Relaxed structures: amorphous Ta44Hf32Sr24 oxide

A learned potential made each cell by melting and quenching, and DFT then relaxed it at 0 K.

A cell of the glass, with its volume free (Hf11O65Sr8Ta14), relaxed in r2SCAN+rVV10:
98
Lattice="11.1297 0 0 0 11.1297 0 0 0 11.1297" pbc="T T T"
O 4.069 0.508 0.118
O 3.169 2.829 0.116
Sr 0.39 2.159 0.2
Sr 3.922 6.704 0.175
Ta 9.161 5.497 0.332
O 10.881 4.57 0.454
O 1.983 5.427 0.721
O 6.311 7.195 0.901
O 3.076 8.923 1.013
O 6.495 9.858 0.961
Ta 4.612 9.961 1.14
O 5.807 2.834 1.382
O 8.26 4.047 1.36
O 10.016 9.155 1.579
Ta 3.529 1.759 1.682
Sr 8.396 10.949 1.712
O 9.682 1.806 1.784
O 1.825 1.215 1.954
O 9.909 6.167 2.004
Ta 0.731 5.497 2.089
Sr 1.169 10.005 2.143
O 4.498 0.265 2.521
O 4.773 5.709 2.558
O 0.938 7.327 2.676
O 4.937 8.776 2.781
Hf 6.178 7.179 2.887
O 3.648 3.156 2.992
O 11.072 3.896 2.952
Ta 9.38 3.033 3.139
Hf 5.647 3.982 3.182
Hf 10.103 7.964 3.24
O 8.104 7.603 3.556
O 7.401 2.651 3.66
O 2.013 5.098 3.655
O 6.939 5.369 3.79
Sr 2.98 7.502 4.093
O 7.611 10.844 4.113
O 2.5 10.031 4.199
O 10.756 9.447 4.278
O 9.674 1.75 4.48
Sr 5.298 10.301 4.703
Ta 2.836 3.833 4.795
O 9.207 4.32 4.892
O 10.363 6.595 4.872
O 2.672 1.797 5.013
O 4.731 3.91 5.009
O 5.514 7.621 5.026
Ta 7.807 1.248 5.055
Hf 8.227 6.129 5.137
Ta 2.228 0.075 5.585
O 6.088 1.429 5.692
O 1.308 3.617 6.052
Hf 10.782 4.902 6.09
O 3.085 5.493 6.056
O 7.99 7.952 6.202
O 1.814 8.068 6.356
Sr 10.429 8.542 6.478
O 3.654 10.705 6.575
O 6.721 5.691 6.729
Ta 6.211 7.715 6.808
O 0.945 0.328 7.035
O 8.492 1.017 6.97
O 9.309 5.873 7.041
Sr 5.548 3.273 7.139
O 6.02 9.568 7.201
O 10.333 3.206 7.354
Ta 2.559 6.725 7.372
O 4.291 7.688 7.633
O 0.739 5.887 7.659
Hf 1.169 2.467 7.881
O 3.264 2.779 8.006
O 7.779 3.564 8.103
Ta 9.055 2.134 8.314
Hf 4.389 9.784 8.393
Hf 7.972 5.577 8.457
O 10.692 9.308 8.715
O 4.867 0.561 8.805
O 6.898 7.321 8.787
O 2.392 9.613 8.826
O 10.654 1.256 9
Ta 0.861 10.635 9.042
O 2.633 6.292 9.279
O 2.006 1.137 9.412
O 0.996 3.599 9.411
Ta 3.825 1.878 9.641
O 9.706 5.242 9.573
O 5.473 3.047 9.798
Hf 0.805 5.544 9.846
O 8.198 2.049 10.229
O 4.977 9.08 10.216
O 7.313 5.002 10.437
O 8.426 9.797 10.367
Hf 6.965 8.466 10.586
O 0.117 7.175 10.744
Hf 10.144 8.829 10.71
O 8.667 7.298 10.933
O 0.408 10.482 10.88
Ta 6.934 3.225 11.01

A cell of the glass, with its volume free (Hf10O68Sr8Ta16), relaxed in r2SCAN+rVV10:
102
Lattice="11.1318 0 0 0 11.1318 0 0 0 11.1318" pbc="T T T"
O 1.359 5.888 0.11
O 3.294 8.3 0.237
Ta 10.548 1.782 0.334
O 6.298 5.211 0.392
O 3.89 1.924 0.611
Hf 7.71 3.689 0.72
O 8.367 9.759 0.69
O 8.756 1.989 0.753
Hf 4.645 3.864 0.939
Sr 10.166 6.351 0.928
Ta 10.224 9.743 0.969
O 2.254 11.066 1.22
O 4.101 5.958 1.442
Ta 6.29 6.915 1.462
Ta 3.767 9.741 1.649
Ta 2.109 1.999 1.785
O 0.285 2.832 1.785
O 5.368 8.496 1.912
O 10.749 0.283 1.972
O 7.95 7.339 1.965
O 4.902 11.007 2.242
O 3.115 3.525 2.319
O 8.439 4.66 2.317
O 10.585 8.49 2.28
O 6.134 3.413 2.4
O 0.079 6.081 3.155
O 2.901 9.07 3.162
O 5.94 5.982 3.27
Sr 7.36 9.58 3.294
Sr 2.547 5.815 3.354
O 1.907 1.242 3.477
Ta 7.202 4.294 3.811
O 7.026 0.792 3.888
Sr 4.77 1.518 3.954
Hf 0.248 0.207 4.214
O 8.639 3.017 4.236
Ta 10.819 7.614 4.199
O 9.395 10.854 4.33
O 0.569 9.367 4.411
O 9.071 8.057 4.467
Sr 10.731 4.103 4.71
O 4.866 8.258 4.841
O 2.021 4.023 4.872
Ta 8.414 1.243 4.958
O 6.178 3.284 5.126
O 7.354 5.633 5.221
Ta 5.57 6.518 5.19
O 1.637 7.305 5.216
Hf 2.558 9.196 5.188
O 4.075 5.455 5.302
O 10.618 1.658 5.431
O 4.137 10.595 5.559
O 10.539 6.345 5.831
O 1.653 11.008 5.812
O 6.913 9.874 6.024
O 4.076 2.188 6.24
Ta 3.065 3.955 6.386
O 7.62 1.571 6.612
Ta 5.303 9.346 6.651
O 6.019 7.352 6.846
Sr 8.594 8.092 6.812
Hf 2.972 0.752 7.12
Ta 6.246 2.924 7.136
Hf 0.861 6.713 7.105
O 3.236 8.51 7.095
O 1.755 2.623 7.227
O 9.966 3.59 7.206
O 4.887 4.285 7.398
Hf 10.86 1.762 7.533
O 2.265 5.262 7.485
O 0.028 8.453 7.53
O 9.9 0.074 7.682
O 4.3 10.589 7.995
O 7.45 3.862 8.185
O 8.398 6.256 8.316
O 1.153 0.469 8.419
O 5.737 1.708 8.471
Ta 9.317 4.724 8.646
O 11.017 5.626 8.641
O 5.892 8.982 8.694
Hf 10.877 9.88 8.847
Sr 5.999 5.906 8.939
O 8.739 9.299 9.054
O 3.361 1.497 9.203
Hf 3.677 8.936 9.177
O 3.722 6.925 9.261
Sr 1.582 3.904 9.455
O 1.808 9.523 9.476
O 10.487 2.514 9.63
Ta 7.238 9.382 10.087
Ta 5.107 1.21 10.176
Hf 2.144 0.26 10.281
O 6.574 0 10.391
O 3.713 4.584 10.437
O 8.972 4.602 10.579
O 4.069 10.56 10.623
O 10.925 0.007 10.664
O 10.694 8.639 10.673
O 6.615 7.712 10.783
O 6.072 2.737 10.924
O 1.428 2.024 11.021
Ta 3.091 6.394 11.002

A cell of the glass, with its volume free (Hf11O65Sr8Ta14), relaxed in r2SCAN+rVV10:
98
Lattice="11.2153 0 0 0 11.2153 0 0 0 11.2153" pbc="T T T"
O 3.19 3.057 0.253
O 6.866 6.536 0.345
O 9.613 9.524 0.271
Ta 4.78 6.297 0.402
O 2.968 5.833 0.553
O 4.38 8.311 0.633
Sr 2.142 9.069 0.589
Hf 5.461 2.891 0.761
O 2.544 0.221 1.03
O 0.589 4.067 1.017
O 8.934 4.67 1.086
Ta 8.787 2.767 1.266
Hf 10.718 5.914 1.252
O 6.93 9.171 1.425
O 9.216 7.342 1.615
O 0.513 7.677 1.732
O 5.208 4.611 1.767
Ta 10.367 9.043 1.91
O 7.126 2.287 2.177
O 0.526 10.255 2.172
O 4.539 1.721 2.265
Ta 5.34 8.809 2.302
O 5.14 6.859 2.371
O 10.149 2.499 2.48
O 3.934 10.052 2.69
Ta 3.201 0.666 2.876
O 1.662 1.763 2.971
Hf 0.762 3.616 3.009
Sr 7.625 6.128 2.965
O 11.051 5.434 3.144
O 9.462 9.565 3.524
O 2.548 4.41 3.625
Hf 4.432 5.135 3.579
Sr 10.875 0.584 3.884
O 7.934 4.027 4.142
O 5.973 8.554 4.081
Ta 7.004 2.466 4.394
O 5.233 3.423 4.351
O 8.534 1.23 4.453
O 3.6 6.843 4.509
O 3.063 0.458 4.78
Sr 1.237 6.637 4.796
O 11.172 3.16 4.901
O 5.961 5.92 4.862
O 5.751 0.741 4.962
O 8.547 7.239 4.992
Ta 9.172 8.909 5.324
Ta 5.115 7.5 5.543
O 11.042 8.439 5.698
Sr 3.348 3.024 5.929
O 4.109 9.199 5.894
O 7.817 10.206 5.859
Ta 4.523 11.049 5.976
O 10.348 10.825 6.105
O 7.329 2.483 6.328
O 1.678 4.803 6.344
Sr 7.86 5.113 6.365
Hf 8.789 0.918 6.451
Ta 0.237 3.737 6.665
O 6.406 8.126 6.941
O 1.291 2.141 7.089
O 10.237 5.247 7.057
O 4.335 6.577 7.154
O 1.804 9.866 7.217
O 3.691 0.96 7.286
O 9.921 2.326 7.524
O 4.988 3.708 7.543
O 9.154 8.815 7.472
Ta 11.178 9.378 7.493
O 5.619 10.577 7.6
Ta 7.342 9.602 7.805
Hf 1.773 0.49 8.1
O 8.01 0.214 8.169
Sr 6.105 1.769 8.492
Ta 4.794 5.291 8.506
O 0.221 7.771 8.468
Sr 4.046 8.806 8.499
O 6.833 5.411 8.551
O 11.157 10.942 8.641
O 0.495 4.118 8.954
Hf 10.554 5.962 8.98
O 3.053 4.834 9.087
Hf 10.5 2.513 9.42
O 9.322 4.18 9.556
O 7.121 9.039 9.599
O 2.908 10.868 9.637
O 1.409 1.836 9.821
O 4.698 6.918 9.792
O 9.003 6.706 10.065
Hf 7.6 5.019 10.324
O 5.369 4.598 10.51
O 4.91 1.395 10.601
Hf 1.908 4.491 10.642
O 0.485 6.07 10.655
Ta 3.014 1.237 10.796
O 7.258 3.062 10.985
O 9.626 1.828 11.067
Hf 8.05 8.226 11.163

A cell of the glass, with its volume free (Hf11O65Sr8Ta14), relaxed in r2SCAN+rVV10:
98
Lattice="10.9173 0 0 0 10.9173 0 0 0 10.9173" pbc="T T T"
O 0.027 0.962 0.09
O 6.712 2.357 0.07
O 3.362 4.507 0.326
O 0.654 3.614 0.424
Ta 5.073 3.244 0.476
Ta 7.933 5.883 0.541
O 4.228 7.534 0.694
Sr 2.322 1.491 0.904
O 1.303 6.528 0.907
O 6.849 9.374 0.893
O 8.455 0.713 0.999
Hf 6.423 0.499 1.062
Ta 10.059 10.638 1.137
O 9.201 7.089 1.176
Ta 1.753 4.707 1.374
O 0.571 9.166 1.479
O 4.804 1.777 1.634
O 7.997 4.415 1.728
O 6.525 6.516 1.733
O 5.179 4.35 2.245
Ta 4.687 6.642 2.312
Hf 0.01 7.23 2.3
O 0.569 0.572 2.504
O 2.368 3.394 2.665
O 0.015 5.181 2.751
O 3.316 10.249 2.802
O 3.09 5.827 2.958
Sr 7.624 8.302 3.002
O 9.228 10.17 3.007
O 6.329 10.87 3.016
Ta 1.537 9.982 3.2
O 5.032 8.159 3.32
O 7.903 2.316 3.381
Hf 6.846 3.984 3.457
O 1.122 8.241 3.708
Sr 0.374 2.57 3.856
O 9.671 7.225 3.927
Hf 8.063 0.525 4.161
Hf 3.612 4.183 4.237
Hf 4.89 10.026 4.223
O 5.415 5.661 4.412
O 7.91 5.16 4.709
Hf 10.053 5.392 4.668
O 5.424 3.068 4.848
O 1.174 4.945 4.923
O 2.531 2.617 4.997
O 1.588 10.718 4.974
O 4.298 0.74 5.247
O 9.738 0.632 5.324
O 6.779 10.255 5.271
O 7.203 7.827 5.401
O 9.893 3.552 5.631
O 2.167 7.603 5.832
Sr 10.558 8.78 5.82
O 7.565 1.754 6.024
Ta 6.551 6.161 5.959
O 4.517 9.061 6
O 3.352 4.898 6.123
Ta 2.425 1.18 6.171
Ta 5.642 1.746 6.428
O 10.569 6.357 6.406
Ta 1.763 5.855 6.5
Ta 9.477 1.951 6.735
O 0.703 1.66 6.893
Ta 6.564 9.153 6.963
O 5.71 4.921 7.265
Ta 3.027 8.545 7.324
O 8.558 8.979 7.299
O 3.822 2.061 7.379
O 8.012 5.744 7.354
O 5.847 7.424 7.35
O 2.849 10.645 7.414
O 5.674 0.09 7.455
O 1.234 8.829 7.938
O 8.866 3.478 8.049
O 0.992 4.835 8.012
O 6.267 2.649 8.075
Hf 9.952 5.374 8.124
O 2.917 6.744 8.091
O 9.33 1.033 8.32
Ta 7.05 4.314 8.497
Sr 3.614 4.377 8.627
Sr 0.475 0.013 8.812
O 6.802 9.348 8.91
Hf 4.042 0.41 9.031
O 4.083 8.982 8.974
O 10.019 7.04 9.125
Hf 8.641 8.45 9.269
O 8.594 4.925 9.898
O 4.033 2.3 10.044
O 5.978 4.664 10.092
O 2.473 10.844 10.078
O 7.187 7.22 10.154
Sr 1.987 8.226 10.332
Hf 5.629 8.65 10.437
O 9.738 9.593 10.439
Sr 9.23 2.593 10.569
O 5.187 10.7 10.562

A cell of the glass, with its volume free (Hf10O68Sr8Ta16), relaxed in r2SCAN+rVV10:
102
Lattice="11.3127 0 0 0 11.3127 0 0 0 11.3127" pbc="T T T"
O 3.727 3.683 0.057
Hf 5.366 4.886 0.151
Ta 7.921 3.037 0.333
O 9.284 4.226 0.368
O 9.467 7.76 0.477
Ta 10.405 9.374 0.486
O 6.403 9.891 0.544
O 0.854 8.345 0.572
O 1.581 5.327 0.916
Hf 2.427 7.149 1.137
O 4.93 0.899 1.178
Ta 4.731 10.291 1.448
O 6.778 4.32 1.522
O 4.125 5.786 1.542
O 7.685 1.702 1.624
O 3.944 8.453 1.843
Sr 0.438 0.904 1.904
Hf 2.873 4.176 1.934
Sr 7.502 7.798 1.962
O 2.569 2.201 2.068
O 10.207 10.063 2.158
O 3.253 11.052 2.75
Ta 4.258 1.541 2.922
O 4.772 3.399 3.001
O 5.646 9.454 3.142
O 8.394 5.496 3.349
O 2.352 7.37 3.301
O 9.863 1.696 3.423
Hf 6.46 4.612 3.49
O 5.867 0.656 3.633
Hf 7.867 1.395 3.554
O 5.87 6.699 3.641
O 8.174 10.647 3.63
Ta 4.223 8.145 3.793
O 2.552 4.605 3.909
O 9.373 7.957 3.917
O 0.669 10.4 3.929
O 0.053 6.038 4.144
Hf 9.973 9.892 4.288
O 1.109 1.577 4.376
O 7.427 3.175 4.358
Ta 9.489 6.247 4.636
O 3.597 1.314 4.732
Ta 2.202 11.191 4.681
Ta 1.849 6.164 4.77
O 3.296 9.524 4.812
Hf 6.578 10.339 4.951
Hf 10.725 1.984 5.188
O 3.869 6.747 5.179
O 5.606 8.553 5.388
O 5.631 4.78 5.53
O 10.001 3.991 5.597
O 10.1 0.168 5.725
O 7.399 0.842 5.675
O 7.776 6.39 5.77
Ta 5.894 6.661 5.77
O 8.307 9.598 5.92
Sr 3.699 3.319 6.047
O 10.81 9.066 6.109
O 1.683 7.433 6.192
O 1.55 4.754 6.34
O 1.904 0.048 6.564
O 10.267 6.258 6.56
O 5.546 10.804 6.77
Sr 7.633 4.006 6.963
O 0.152 2.491 7.118
Ta 11.136 4.57 7.129
Sr 3.684 9.078 7.191
Ta 9.619 10.154 7.286
Ta 6.7 0.852 7.474
O 5.687 2.384 7.483
O 5.299 7.053 7.537
Hf 0.235 7.75 7.528
O 8.46 1.87 7.776
Ta 1.495 1.146 8.242
O 2.746 2.506 8.222
O 10.705 0.248 8.267
O 8.027 10.644 8.29
O 10.029 8.74 8.521
O 9.939 3.928 8.593
O 0.394 5.901 8.557
O 1.588 8.785 8.569
O 7.683 5.909 8.697
Ta 9.982 1.996 8.96
Ta 6.219 6.789 9.295
O 2.484 11.251 9.251
O 6.449 8.727 9.363
O 6.249 0.459 9.535
O 4.828 5.492 9.567
O 0.494 2.045 9.693
Sr 2.424 5.065 9.719
Ta 7.224 10.261 10.111
Sr 4.294 1.66 10.167
Sr 9.684 5.986 10.191
Hf 1.976 9.471 10.379
O 8.966 1.785 10.489
O 6.478 3.386 10.471
O 2.933 7.555 10.6
O 8.949 10.276 10.841
O 0.433 10.634 11.079
O 6.521 6.626 11.194
O 3.674 10.178 11.238

A cell of the glass, with its volume free (Hf11O65Sr8Ta14), relaxed in r2SCAN+rVV10:
98
Lattice="11.2613 0 0 0 11.2613 0 0 0 11.2613" pbc="T T T"
O 10.487 9 0.012
O 4.704 10.621 0.005
Ta 10.301 4.19 0.357
Sr 1.588 7.989 0.403
O 0.741 4.861 0.478
O 5.843 1.785 0.733
O 7.135 8.546 0.718
Sr 7.255 11.123 0.79
Hf 9.013 7.727 0.915
O 3.355 1.248 1.154
O 1.687 10.203 1.375
Sr 10.838 11.245 1.373
O 3.979 8.499 1.55
O 2.891 3.947 1.561
O 5.697 4.4 1.557
Ta 4.517 2.811 1.661
Hf 3.539 10.441 1.83
O 10.603 7.083 1.98
O 9.746 3.738 2.058
O 7.969 6.236 2.057
Hf 5.841 8.418 2.183
O 8.972 9.3 2.468
O 8.628 1.04 2.592
O 5.638 10.362 2.565
Ta 6.889 5.086 2.96
O 1.883 7.514 2.976
O 5.341 6.479 3.101
O 11.202 1.638 3.329
Sr 3.043 5.458 3.441
Ta 9.523 2.395 3.501
O 4.464 2.466 3.459
O 7.59 3.41 3.457
Ta 0.251 7.141 3.621
O 0.578 5.278 3.86
O 6.889 8.3 4
O 3.186 10.667 3.977
Sr 6.443 1.11 4.098
O 10.917 8.901 4.343
Ta 8.726 9.112 4.335
Sr 2.152 1.643 4.497
O 7.091 5.646 4.821
O 10.148 3.724 5.028
O 7.584 10.496 4.993
Hf 5.603 7.103 5.086
O 9.126 7.377 5.134
O 3.834 8.045 5.204
O 2.222 3.847 5.255
O 8.873 1.632 5.38
O 4.488 5.408 5.494
Ta 3.191 9.773 5.646
O 0.491 6.854 5.732
Hf 0.563 4.822 5.892
O 9.624 10.003 6.03
Hf 8.238 6.02 6.489
Hf 10.885 8.505 6.483
O 2.587 0.203 6.616
O 6.447 0.883 6.615
O 4.085 2.468 6.688
Ta 9.351 3.048 6.683
Ta 3.615 4.317 6.747
O 6.725 7.487 6.712
O 1.667 9.114 6.7
Hf 8.229 0.053 6.796
O 7.781 3.989 6.774
O 4.672 10.07 6.772
O 10.019 5.14 7.194
O 0.071 2.991 7.287
O 2.023 5.237 7.329
Hf 4.664 0.774 7.498
O 9.475 7.518 7.642
O 9.308 1.564 7.976
O 4.504 4.907 8.247
O 10.999 9.709 8.303
O 8.011 9.921 8.402
Hf 1.707 10.546 8.4
Sr 3.149 7.183 8.485
O 7.738 5.997 8.602
Hf 7.096 7.982 8.633
O 3.215 0.604 9.122
Ta 9.826 6.109 9.099
O 5.73 1.127 9.229
Ta 11.142 2.368 9.15
O 0.511 0.65 9.324
O 0.209 6.758 9.409
O 5.461 7.539 9.428
O 10.022 4.12 9.526
O 2.311 9.168 9.526
O 1.487 3.281 9.598
Ta 9.658 9.67 9.657
O 8.713 7.929 10.006
Sr 5.806 5.182 10.155
Ta 4.415 1.027 10.561
O 3.125 5.901 10.612
O 9.205 11.162 10.575
O 4.051 3.137 10.69
Ta 2.473 4.251 10.949
O 10.603 2.357 11.097
O 9.309 5.814 11.097
